Relaxed structures from a DFT study of the aqueous cleavage of the Sb-O bond of Sb(OH)2-OSb(OH)2 (a cluster model of the native oxide of a III-V compound of Sb) by HCl; 3 further explicit waters, its parts already together

They can include metastable forms and fragments. Learned potentials proposed many of the starting structures.

The reactants' complex (1 Cl, 11 H, 8 O and 2 Sb atoms, singlet), relaxed in B3LYP-D4 in a continuum of water:
22
pbc="F F F"
O -0.49 0.244 -3.593
Sb 1.161 0.421 -2.44
O 0.619 -1.355 -1.629
O 0.229 1.46 -0.981
Sb -1.608 1.326 -0.233
O -2.532 1.179 -1.982
O -1.454 -0.831 -0.116
Cl 2.325 -2.069 0.917
O -0.533 -1.572 2.163
O -0.048 0.945 3.15
O 1.906 1.079 1.24
H -0.385 0.724 -4.432
H 1.242 -1.62 -0.904
H -1.146 -1.146 0.817
H -0.72 -1.138 -0.748
H -1.907 0.834 -2.668
H 0.378 -1.816 1.871
H -0.414 -0.699 2.616
H 0.671 1.084 2.48
H -0.761 1.544 2.881
H 1.363 1.287 0.447
H 2.104 0.12 1.147

The products' complex (1 Cl, 11 H, 8 O and 2 Sb atoms, singlet), relaxed in B3LYP-D4 in a continuum of water:
22
pbc="F F F"
O 1.333 -1.707 2.351
Sb 2.745 -1.013 1.121
O 2.221 0.906 1.187
O 1.614 -1.288 -0.571
Sb -1.994 0.612 0.915
O -0.97 -0.245 2.431
O -0.317 1.585 0.311
Cl -2.487 2.701 2.389
O -1.347 -0.486 -2.955
O -1.052 -1.139 -0.334
O 0.857 0.912 -2.112
H 0.496 -1.176 2.328
H 1.287 1.077 0.908
H -1.57 -0.608 3.104
H -0.371 2.525 0.556
H -1.286 -0.986 -1.289
H -2.083 0.12 -3.131
H -0.561 0.099 -2.802
H 1.853 -2.109 -1.032
H 0.404 1.305 -1.332
H -0.054 -1.206 -0.336
H 1.283 0.122 -1.708

An intermediate (1 Cl, 11 H, 8 O and 2 Sb atoms, singlet), relaxed in B3LYP-D4 in a continuum of water:
22
pbc="F F F"
O 0.579 -0.057 2.76
Sb -0.415 -1.376 1.622
O -1.981 -0.074 1.439
O 0.426 -0.784 -0.1
Sb 0.963 0.997 -0.839
O -1.318 1.539 -0.581
O 1.007 1.972 0.945
Cl 3.505 0.395 -0.452
O -2.399 0.306 -2.714
O 3.266 -0.818 2.601
O -0.984 -1.965 -2.15
H 0.716 0.773 2.237
H -2.818 -0.545 1.287
H -1.658 0.999 0.188
H 1.902 2.306 1.127
H -1.774 1.161 -1.385
H -1.889 -0.539 -2.62
H -2.104 0.692 -3.553
H 2.321 -0.581 2.743
H 3.437 -0.508 1.692
H -0.366 -2.284 -2.824
H -0.416 -1.608 -1.424

An intermediate (1 Cl, 11 H, 8 O and 2 Sb atoms, singlet), relaxed in B3LYP-D4 in a continuum of water:
22
pbc="F F F"
O -1.098 -0.458 -1.396
Sb -2.184 0.692 -0.174
O -3.074 -0.932 0.631
O -0.779 0.628 1.317
Sb 0.496 -1.145 2.152
O -1.172 -2.244 2.101
O 0.945 -1.355 0.157
Cl 1.781 -3.366 2.548
O 0.418 1.18 -2.987
O 1.08 2.517 1.016
O 2.204 0.905 -0.853
H -0.368 -0.901 -0.886
H -3.892 -0.703 1.104
H -1.902 -1.783 1.618
H 1.398 -2.198 -0.016
H -0.148 1.407 1.251
H -0.186 0.558 -2.508
H 0.657 0.722 -3.807
H 0.764 3.334 0.601
H 1.548 2.018 0.293
H 1.831 0.067 -0.491
H 1.68 1.055 -1.673

An intermediate (1 Cl, 11 H, 8 O and 2 Sb atoms, singlet), relaxed in B3LYP-D4 in a continuum of water:
22
pbc="F F F"
O -0.586 1.81 1.802
Sb -1.256 -0.013 2.504
O 0.589 -0.445 3.151
O -1.094 -0.897 0.727
Sb 0.236 -2.319 0.049
O -0.053 -1.553 -1.816
O 1.713 -0.98 0.628
Cl 2.5 -3.437 -1.243
O -0.122 1.108 -2.114
O 1.2 1.456 0.026
O -2.589 0.645 -0.971
H -1.318 2.379 1.508
H 1.191 -0.598 2.388
H 0.52 -2.039 -2.434
H 2.583 -1.327 0.362
H -2.082 0.048 -0.362
H 0.682 1.386 -0.874
H -0.017 0.118 -2.12
H 1.479 0.49 0.242
H 0.483 1.672 0.739
H -3.004 1.298 -0.388
H -1.054 1.197 -1.803
